Relaxed crystal structures

NaSb(PO4)2 (C2/m), relaxed in r2SCAN+rVV10:
{"group": "C2/m", "cell": {"a": 7.921, "b": 5.219, "c": 7.134, "beta": 88.41}, "sites": [["Na", "2a", 0, 0, 0], ["Sb", "2c", 0, 0, 0.5], ["P", "4i", 0.3612, 0, 0.275], ["O", "4i", 0.2432, 0, 0.4542], ["O", "4i", 0.2823, 0, 0.0914], ["O", "8j", 0.0224, 0.2585, 0.7]]}

Na2SiO3 (Cmc21), relaxed in r2SCAN+rVV10:
{"group": "Cmc2_1", "cell": {"a": 10.481, "b": 6.039, "c": 4.773}, "sites": [["Na", "8b", 0.1656, 0.3383, 0], ["Si", "4a", 0, 0.1585, 0.5397], ["O", "8b", 0.1303, 0.2889, 0.482], ["O", "4a", 0, 0.0877, 0.8803]]}

NaPO3 (P21), relaxed in r2SCAN+rVV10:
{"group": "P2_1", "cell": {"a": 5.743, "b": 4.355, "c": 5.204, "beta": 105.64}, "sites": [["Na", "2a", 0.7346, 0.733, 0.4736], ["P", "2a", 0.1621, 0.7549, -0.0232], ["O", "2a", 0.3589, 0.6679, 0.2134], ["O", "2a", 0.1765, 0.7079, 0.698], ["O", "2a", 0.0944, 1.1105, 0.0035]]}

Na3PO4 (I-42m), relaxed in r2SCAN+rVV10:
{"group": "I-42m", "cell": {"a": 4.882, "c": 8.947}, "sites": [["P", "2a", 0, 0, 0], ["Na", "2b", 0, 0, 0.5], ["Na", "4d", 0, 0.5, 0.25], ["O", "8i", 0.1839, 0.1839, 0.0992]]}

NaAlB2O5 (P1), relaxed in r2SCAN+rVV10:
{"group": "P1", "cell": {"a": 3.54, "b": 5.214, "c": 5.379, "alpha": 98.84, "beta": 77.93, "gamma": 89.34}, "sites": [["Al", "1a", 0, 0, 0], ["Na", "1a", 0.2184, 0.6412, 0.3983], ["B", "1a", 0.7196, 0.1128, 0.5409], ["B", "1a", 0.3622, 0.4595, 0.8739], ["O", "1a", 0.241, 0.2929, 0.0428], ["O", "1a", 0.7047, 0.9876, 0.3027], ["O", "1a", 0.2923, 0.7168, 0.946], ["O", "1a", 0.8868, -0.0082, 0.6973], ["O", "1a", 0.5649, 0.37, 0.6203]]}

SiB2O5 (P1), relaxed in r2SCAN+rVV10:
{"group": "P1", "cell": {"a": 4.699, "b": 4.569, "c": 5.239, "alpha": 102.33, "beta": 69.11, "gamma": 95.25}, "sites": [["Si", "1a", 0, 0, 0], ["B", "1a", 0.3974, 0.0762, 0.2774], ["B", "1a", 0.2268, 0.4627, 0.7035], ["O", "1a", 0.1131, 0.0161, 0.2601], ["O", "1a", 0.6405, 0.9156, 0.0868], ["O", "1a", 0.1949, 0.7619, 0.7271], ["O", "1a", 1.0517, 0.3279, 0.917], ["O", "1a", 0.4405, 0.3097, 0.4711]]}

NaBO2 (Cmc21), relaxed in r2SCAN+rVV10:
{"group": "Cmc2_1", "cell": {"a": 3.822, "b": 11.719, "c": 4.462}, "sites": [["Na", "4a", 0, 0.2241, 0.556], ["B", "4a", 0, 0.0587, 0.1228], ["O", "4a", 0, 0.0357, 0.4343], ["O", "4a", 0, 0.168, 0.0422]]}

Na2LiPO4 (I-4), relaxed in r2SCAN+rVV10:
{"group": "I-4", "cell": {"a": 5.042, "c": 7.14}, "sites": [["P", "2a", 0, 0, 0], ["Na", "2b", 0, 0, 0.5], ["Na", "2c", 0, 0.5, 0.25], ["Li", "2d", 0, 0.5, 0.75], ["O", "8g", 0.2045, 0.1522, 0.1207]]}

NaMgPO4 (I-4), relaxed in r2SCAN+rVV10:
{"group": "I-4", "cell": {"a": 4.842, "c": 8.07}, "sites": [["P", "2a", 0, 0, 0], ["Na", "2b", 0, 0, 0.5], ["Mg", "2d", 0, 0.5, 0.75], ["O", "8g", 0.2168, 0.1467, 0.1088]]}

Na3PO4 (C2), relaxed in r2SCAN+rVV10:
{"group": "C2", "cell": {"a": 8.508, "b": 5.61, "c": 5.568, "beta": 129.63}, "sites": [["Na", "2a", 0, 0, 0], ["Na", "4c", 0.2484, 0.055, 0.7447], ["P", "2b", 0, 0.5734, 0.5], ["O", "4c", 0.1091, 0.7351, 0.793], ["O", "4c", 0.1563, 0.4145, 0.52]]}

KNa2PO4 (I-42m), relaxed in r2SCAN+rVV10:
{"group": "I-42m", "cell": {"a": 5.57, "c": 7.007}, "sites": [["P", "2a", 0, 0, 0], ["K", "2b", 0, 0, 0.5], ["Na", "4d", 0, 0.5, 0.25], ["O", "8i", 0.1621, 0.1621, 0.1255]]}

Na2LiPO4 (I-42m), relaxed in r2SCAN+rVV10:
{"group": "I-42m", "cell": {"a": 4.434, "c": 9.752}, "sites": [["P", "2a", 0, 0, 0], ["Li", "2b", 0, 0, 0.5], ["Na", "4d", 0, 0.5, 0.25], ["O", "8i", 0.2021, 0.2021, 0.0915]]}

Na2SiO3 (Cc), relaxed in r2SCAN+rVV10:
{"group": "Cc", "cell": {"a": 5.363, "b": 11.389, "c": 4.803, "beta": 91.62}, "sites": [["Na", "4a", 0.116, 0.2413, 0.846], ["Na", "4a", 0.1198, 0.4058, 0.3515], ["Si", "4a", 0.151, 0.0779, 0.3137], ["O", "4a", 0.0482, 0.0386, -0.0069], ["O", "4a", 0.0198, 0.2008, 0.381], ["O", "4a", 0.4476, 0.0838, 0.3372]]}

KNaP2O6 (P1), relaxed in r2SCAN+rVV10:
{"group": "P1", "cell": {"a": 6.368, "b": 4.502, "c": 5.333, "alpha": 92.2, "beta": 111.6, "gamma": 88.51}, "sites": [["K", "1a", 0.755, 0.733, 0.47], ["Na", "1a", 0.3222, 0.2329, 0.6845], ["P", "1a", 0.2203, 0.7397, 1.1311], ["P", "1a", 0.9137, 0.2423, 0.0431], ["O", "1a", 0.2915, 0.7483, 0.4299], ["O", "1a", 0.7048, 0.1676, 0.8115], ["O", "1a", 0.3817, 0.6309, 1.0061], ["O", "1a", 0.9291, 0.2206, 0.3273], ["O", "1a", 0.1277, 0.0618, 0.0072], ["O", "1a", 0.9805, 0.5707, 0.9933]]}

KNa2PO4 (P21/m), relaxed in r2SCAN+rVV10:
{"group": "P2_1/m", "cell": {"a": 5.487, "b": 5.538, "c": 7.164, "beta": 92.16}, "sites": [["P", "2e", 0.3091, 0.25, 0.2769], ["K", "2e", 0.3651, 0.25, 0.8228], ["Na", "2e", 0.8192, 0.25, 0.5421], ["Na", "2e", 0.874, 0.25, 0.048], ["O", "2e", 0.2342, 0.25, 0.481], ["O", "2e", 0.5888, 0.25, 0.2604], ["O", "4f", 0.2018, 0.4771, 0.1761]]}

KNa2PO4 (P-1), relaxed in r2SCAN+rVV10:
{"group": "P-1", "cell": {"a": 5.487, "b": 5.545, "c": 7.164, "alpha": 90.36, "beta": 92.17, "gamma": 90.14}, "sites": [["P", "2i", 0.3089, 0.2489, 0.2766], ["K", "2i", 0.3654, 0.2509, 0.8215], ["Na", "2i", 0.8196, 0.2647, 0.5414], ["Na", "2i", 0.8734, 0.2479, 0.0474], ["O", "2i", 0.2346, 0.2738, 0.4802], ["O", "2i", 0.5884, 0.2388, 0.2603], ["O", "2i", 0.2087, 0.4692, 0.1648], ["O", "2i", 0.194, 1.0166, 0.1875]]}

KNa2PO4 (Pmn21), relaxed in r2SCAN+rVV10:
{"group": "Pmn2_1", "cell": {"a": 7.905, "b": 5.311, "c": 5.342}, "sites": [["P", "2a", 0, 0.7987, 0], ["K", "2a", 0.5, 0.7593, 0.9726], ["Na", "4b", 0.2486, 0.2903, 0.9799], ["O", "4b", 0.1621, 0.687, 0.8814], ["O", "2a", 0, 0.0881, 0.9611], ["O", "2a", 0, 0.7422, 0.285]]}
